Relaxed structures: Cmcm YGe(010) on Pm-3m KZnF3(110)

4 cells of YGe(010) on 3 of KZnF3(110), with [001] along [001]; the film is strained by +2.3% and +0.1% in the plane and −0.2% along its normal. The learned potential PET-MAD placed the film on the substrate, for up to three pairs of terminations. DFT then relaxed up to 6 Å on each side of the interface, with the rest of the substrate held and the rest of the film rigid, and the same atoms of each slab alone.

The interface (63 F, 24 Ge, 21 K, 24 Y and 21 Zn atoms), relaxed in r2SCAN+rVV10:
153
Lattice="4.0344 0 0 0 17.1165 0 0 0 50.4" pbc="T T F"
F 2.018 4.292 7.61
F 2.018 9.997 7.61
F 2.018 15.703 7.61
K 4.034 5.515 8.687
K 4.034 11.221 8.687
K 4.034 16.926 8.687
F 4.032 2.564 8.769
Zn 2.015 2.871 8.827
F 4.032 8.27 8.769
Zn 2.015 8.576 8.827
F 4.032 13.975 8.769
Zn 2.015 14.282 8.827
F 2.017 1.279 10.021
F 2.017 6.984 10.021
F 2.017 12.69 10.021
F 2.014 4.135 10.369
F 2.014 9.84 10.369
F 2.014 15.546 10.369
F 0 0.022 11.616
K 0 2.811 11.642
F 0 5.727 11.616
Zn 2.017 5.703 11.612
K 0 8.517 11.642
F 0 11.433 11.616
Zn 2.017 11.408 11.612
K 0 14.222 11.642
Zn 2.017 17.114 11.612
F 2.017 1.426 13.047
F 2.017 4.279 13.047
F 2.017 7.132 13.047
F 2.017 9.985 13.047
F 2.017 12.837 13.047
F 2.017 15.69 13.047
K 0 0 14.474
F 0 2.853 14.474
Zn 2.017 2.853 14.474
K 0 5.705 14.474
F 0 8.558 14.474
Zn 2.017 8.558 14.474
K 0 11.411 14.474
F 0 14.264 14.474
Zn 2.017 14.264 14.474
F 2.017 1.426 15.9
F 2.017 4.279 15.9
F 2.017 7.132 15.9
F 2.017 9.985 15.9
F 2.017 12.837 15.9
F 2.017 15.69 15.9
F 0 0 17.326
Zn 2.017 0 17.326
K 0 2.853 17.326
F 0 5.705 17.326
Zn 2.017 5.705 17.326
K 0 8.558 17.326
F 0 11.411 17.326
Zn 2.017 11.411 17.326
K 0 14.264 17.326
F 2.017 1.426 18.753
F 2.017 4.279 18.753
F 2.017 7.132 18.753
F 2.017 9.985 18.753
F 2.017 12.837 18.753
F 2.017 15.69 18.753
K 0 0 20.179
F 0 2.853 20.179
Zn 2.017 2.853 20.179
K 0 5.705 20.179
F 0 8.558 20.179
Zn 2.017 8.558 20.179
K 0 11.411 20.179
F 0 14.264 20.179
Zn 2.017 14.264 20.179
F 2.017 1.426 21.605
F 2.017 4.279 21.605
F 2.017 7.132 21.605
F 2.017 9.985 21.605
F 2.017 12.837 21.605
F 2.017 15.69 21.605
K 0.001 2.891 22.949
F 0.001 0.046 23.015
F 0.001 5.654 23.008
Zn 2.018 5.744 23.031
F 0.001 11.455 23.003
K 0.001 14.205 23.019
Zn 2.019 17.099 23.003
K 0 8.581 23.079
Zn 2.018 11.396 23.057
F 2.018 4.182 24.358
F 2.019 12.915 24.44
F 2.02 15.684 24.426
F 2.018 6.994 24.544
F 2.019 10.086 24.528
F 2.02 1.323 24.57
F 0.002 8.571 25.586
K 0.004 17.034 25.719
Zn 2.019 2.861 25.767
K 0.002 5.842 25.831
K 0.003 11.288 25.775
F 0.003 2.667 25.899
F 0.004 14.343 25.903
Zn 2.021 14.291 25.908
Zn 2.017 8.496 26.248
F 2.022 4.226 27.16
F 2.023 12.702 27.174
F 2.023 16.059 27.164
Y 2.032 8.192 29.223
Y 2.031 3.875 29.298
Y 2.03 12.448 29.305
Y 2.03 16.622 29.263
Ge 0.014 1.691 29.784
Ge 0.014 6.031 29.882
Ge 0.014 10.316 29.886
Ge 0.013 14.543 29.939
Ge 2.031 1.708 31.651
Ge 2.032 5.992 31.662
Ge 2.031 10.302 31.67
Ge 2.031 14.576 31.699
Y 0.014 8.156 32.249
Y 0.014 3.833 32.254
Y 0.014 12.428 32.296
Y 0.014 16.723 32.267
Y 2.031 1.727 34.631
Y 2.031 6.006 34.631
Y 2.031 10.285 34.631
Y 2.031 14.564 34.631
Ge 0.014 3.866 35.197
Ge 0.014 8.145 35.197
Ge 0.014 12.424 35.197
Ge 0.014 16.703 35.197
Ge 2.031 3.866 37.011
Ge 2.031 8.145 37.011
Ge 2.031 12.424 37.011
Ge 2.031 16.703 37.011
Y 0.014 1.726 37.578
Y 0.014 6.006 37.578
Y 0.014 10.285 37.578
Y 0.014 14.564 37.578
Y 2.027 3.867 39.959
Y 2.027 8.146 39.959
Y 2.027 12.425 39.959
Y 2.027 16.704 39.959
Ge 0.01 1.728 40.53
Ge 0.01 6.007 40.53
Ge 0.01 10.287 40.53
Ge 0.01 14.566 40.53
Ge 2.022 1.73 42.398
Ge 2.022 6.009 42.398
Ge 2.022 10.289 42.398
Ge 2.022 14.568 42.398
Y 0.005 3.871 42.81
Y 0.005 8.15 42.81
Y 0.005 12.429 42.81
Y 0.005 16.708 42.81

The strained slab of Cmcm YGe(010) alone (24 Ge and 24 Y atoms), relaxed in r2SCAN+rVV10:
48
Lattice="4.0344 0 0 0 17.1165 0 0 0 26.88" pbc="T T F"
Y 2.041 3.91 6.734
Y 2.041 8.189 6.734
Y 2.041 12.468 6.734
Y 2.041 16.747 6.734
Ge 0.023 1.77 7.098
Ge 0.023 6.05 7.098
Ge 0.023 10.329 7.098
Ge 0.023 14.608 7.098
Ge 2.041 1.769 9.043
Ge 2.041 6.048 9.043
Ge 2.041 10.327 9.043
Ge 2.041 14.606 9.043
Y 0.024 3.909 9.574
Y 0.024 8.188 9.574
Y 0.024 12.467 9.574
Y 0.024 16.746 9.574
Y 2.043 1.768 11.966
Y 2.043 6.047 11.966
Y 2.043 10.326 11.966
Y 2.043 14.605 11.966
Ge 0.025 3.907 12.533
Ge 0.025 8.187 12.533
Ge 0.025 12.466 12.533
Ge 0.025 16.745 12.533
Ge 2.042 3.907 14.346
Ge 2.042 8.187 14.346
Ge 2.042 12.466 14.346
Ge 2.042 16.745 14.346
Y 0.025 1.768 14.913
Y 0.025 6.047 14.913
Y 0.025 10.326 14.913
Y 0.025 14.605 14.913
Y 2.038 3.908 17.295
Y 2.038 8.187 17.295
Y 2.038 12.466 17.295
Y 2.038 16.745 17.295
Ge 0.021 1.77 17.865
Ge 0.021 6.049 17.865
Ge 0.021 10.328 17.865
Ge 0.021 14.607 17.865
Ge 2.033 1.772 19.734
Ge 2.033 6.051 19.734
Ge 2.033 10.33 19.734
Ge 2.033 14.609 19.734
Y 0.016 3.912 20.145
Y 0.016 8.191 20.145
Y 0.016 12.47 20.145
Y 0.016 16.75 20.145

The interface (63 F, 24 Ge, 21 K, 24 Y and 21 Zn atoms), relaxed in r2SCAN+rVV10:
153
Lattice="4.0344 0 0 0 17.1165 0 0 0 50.4" pbc="T T F"
F 2.018 4.292 7.339
F 2.018 9.997 7.339
F 2.018 15.703 7.339
K 4.034 5.515 8.416
K 4.034 11.221 8.416
K 4.034 16.926 8.416
F 4.032 2.564 8.498
F 4.032 8.27 8.498
F 4.032 13.975 8.498
Zn 2.015 2.871 8.555
Zn 2.015 8.576 8.555
Zn 2.015 14.282 8.555
F 2.017 1.279 9.75
F 2.017 6.984 9.75
F 2.017 12.69 9.75
F 2.014 4.135 10.098
F 2.014 9.84 10.098
F 2.014 15.546 10.098
F 0 0.022 11.345
F 0 5.727 11.345
Zn 2.017 5.703 11.341
F 0 11.433 11.345
Zn 2.017 11.408 11.341
Zn 2.017 17.114 11.341
K 0 2.811 11.371
K 0 8.517 11.371
K 0 14.222 11.371
F 2.017 1.426 12.776
F 2.017 4.279 12.776
F 2.017 7.132 12.776
F 2.017 9.985 12.776
F 2.017 12.837 12.776
F 2.017 15.69 12.776
K 0 0 14.202
F 0 2.853 14.202
Zn 2.017 2.853 14.202
K 0 5.705 14.202
F 0 8.558 14.202
Zn 2.017 8.558 14.202
K 0 11.411 14.202
F 0 14.264 14.202
Zn 2.017 14.264 14.202
F 2.017 1.426 15.629
F 2.017 4.279 15.629
F 2.017 7.132 15.629
F 2.017 9.985 15.629
F 2.017 12.837 15.629
F 2.017 15.69 15.629
F 0 0 17.055
Zn 2.017 0 17.055
K 0 2.853 17.055
F 0 5.705 17.055
Zn 2.017 5.705 17.055
K 0 8.558 17.055
F 0 11.411 17.055
Zn 2.017 11.411 17.055
K 0 14.264 17.055
F 2.017 1.426 18.481
F 2.017 4.279 18.481
F 2.017 7.132 18.481
F 2.017 9.985 18.481
F 2.017 12.837 18.481
F 2.017 15.69 18.481
K 0 0 19.908
F 0 2.853 19.908
Zn 2.017 2.853 19.908
K 0 5.705 19.908
F 0 8.558 19.908
Zn 2.017 8.558 19.908
K 0 11.411 19.908
F 0 14.264 19.908
Zn 2.017 14.264 19.908
F 2.017 1.426 21.334
F 2.017 4.279 21.334
F 2.017 7.132 21.334
F 2.017 9.985 21.334
F 2.017 12.837 21.334
F 2.017 15.69 21.334
F 0.001 0.011 22.725
K 0.001 2.868 22.691
F 0.001 5.698 22.728
K 0.001 8.53 22.733
Zn 2.018 17.077 22.747
Zn 2.018 5.71 22.758
F 0.001 11.431 22.77
Zn 2.018 11.438 22.781
K 0 14.268 22.793
F 2.02 4.274 24.147
F 2.018 7.162 24.124
F 2.017 15.603 24.117
F 2.022 1.291 24.248
F 2.019 10.072 24.279
F 2.018 12.783 24.352
F 0.005 2.708 25.389
Zn 2.021 2.798 25.463
Zn 2.019 8.55 25.548
F 0.002 8.68 25.457
F 4.034 14.241 25.514
K 0.007 17.073 25.533
K 0.002 11.439 25.563
K 0.008 5.628 25.828
Zn 2.016 14.328 25.75
F 2.028 16.02 26.79
F 2.029 7.192 26.897
F 2.029 3.925 26.976
Ge 0.02 1.169 28.946
Ge 0.025 9.769 28.902
Ge 0.027 13.89 28.876
Y 2.039 16.15 28.981
Y 2.039 3.363 29.104
Y 2.039 7.555 29.073
Ge 0.02 5.493 29.198
Y 2.042 11.823 29.254
Y 0.024 1.154 31.749
Y 0.024 9.679 31.743
Y 0.024 14.003 31.728
Y 0.025 5.425 31.892
Ge 2.041 3.274 32.422
Ge 2.041 7.573 32.417
Ge 2.041 11.845 32.398
Ge 2.041 16.128 32.389
Ge 0.024 3.286 34.19
Ge 0.024 7.565 34.19
Ge 0.024 11.844 34.19
Ge 0.024 16.123 34.19
Y 2.041 1.146 34.757
Y 2.041 5.425 34.757
Y 2.041 9.705 34.757
Y 2.041 13.984 34.757
Y 0.024 3.286 37.142
Y 0.024 7.565 37.142
Y 0.024 11.844 37.142
Y 0.024 16.123 37.142
Ge 2.041 1.146 37.708
Ge 2.041 5.426 37.708
Ge 2.041 9.705 37.708
Ge 2.041 13.984 37.708
Ge 0.023 1.146 39.474
Ge 0.023 5.425 39.474
Ge 0.023 9.704 39.474
Ge 0.023 13.983 39.474
Y 2.04 3.284 40.088
Y 2.04 7.563 40.088
Y 2.04 11.842 40.088
Y 2.04 16.121 40.088
Y 0.017 1.145 42.672
Y 0.017 5.424 42.672
Y 0.017 9.703 42.672
Y 0.017 13.982 42.672
Ge 2.034 3.284 42.899
Ge 2.034 7.564 42.899
Ge 2.034 11.843 42.899
Ge 2.034 16.122 42.899

The strained slab of Cmcm YGe(010) alone (24 Ge and 24 Y atoms), relaxed in r2SCAN+rVV10:
48
Lattice="4.0344 0 0 0 17.1165 0 0 0 28" pbc="T T F"
Ge 0.053 1.123 7.046
Ge 0.053 5.402 7.045
Ge 0.053 9.681 7.046
Ge 0.053 13.96 7.046
Y 2.07 3.262 7.246
Y 2.07 7.542 7.245
Y 2.07 11.821 7.246
Y 2.07 16.1 7.245
Y 0.051 1.123 9.844
Y 0.051 5.402 9.844
Y 0.051 9.681 9.844
Y 0.051 13.96 9.844
Ge 2.068 3.262 10.456
Ge 2.068 7.541 10.456
Ge 2.068 11.82 10.456
Ge 2.068 16.1 10.456
Ge 0.05 3.263 12.243
Ge 0.05 7.542 12.243
Ge 0.05 11.821 12.243
Ge 0.05 16.1 12.243
Y 2.067 1.123 12.809
Y 2.067 5.402 12.809
Y 2.067 9.681 12.809
Y 2.067 13.96 12.809
Y 0.05 3.263 15.194
Y 0.05 7.542 15.194
Y 0.05 11.821 15.194
Y 0.05 16.1 15.194
Ge 2.067 1.123 15.761
Ge 2.067 5.402 15.761
Ge 2.067 9.681 15.761
Ge 2.067 13.96 15.761
Ge 0.049 1.122 17.527
Ge 0.049 5.401 17.527
Ge 0.049 9.68 17.527
Ge 0.049 13.96 17.527
Y 2.066 3.26 18.141
Y 2.066 7.539 18.141
Y 2.066 11.818 18.141
Y 2.066 16.098 18.141
Y 0.043 1.122 20.724
Y 0.043 5.401 20.724
Y 0.043 9.68 20.724
Y 0.043 13.959 20.724
Ge 2.06 3.261 20.952
Ge 2.06 7.54 20.952
Ge 2.06 11.819 20.952
Ge 2.06 16.098 20.952
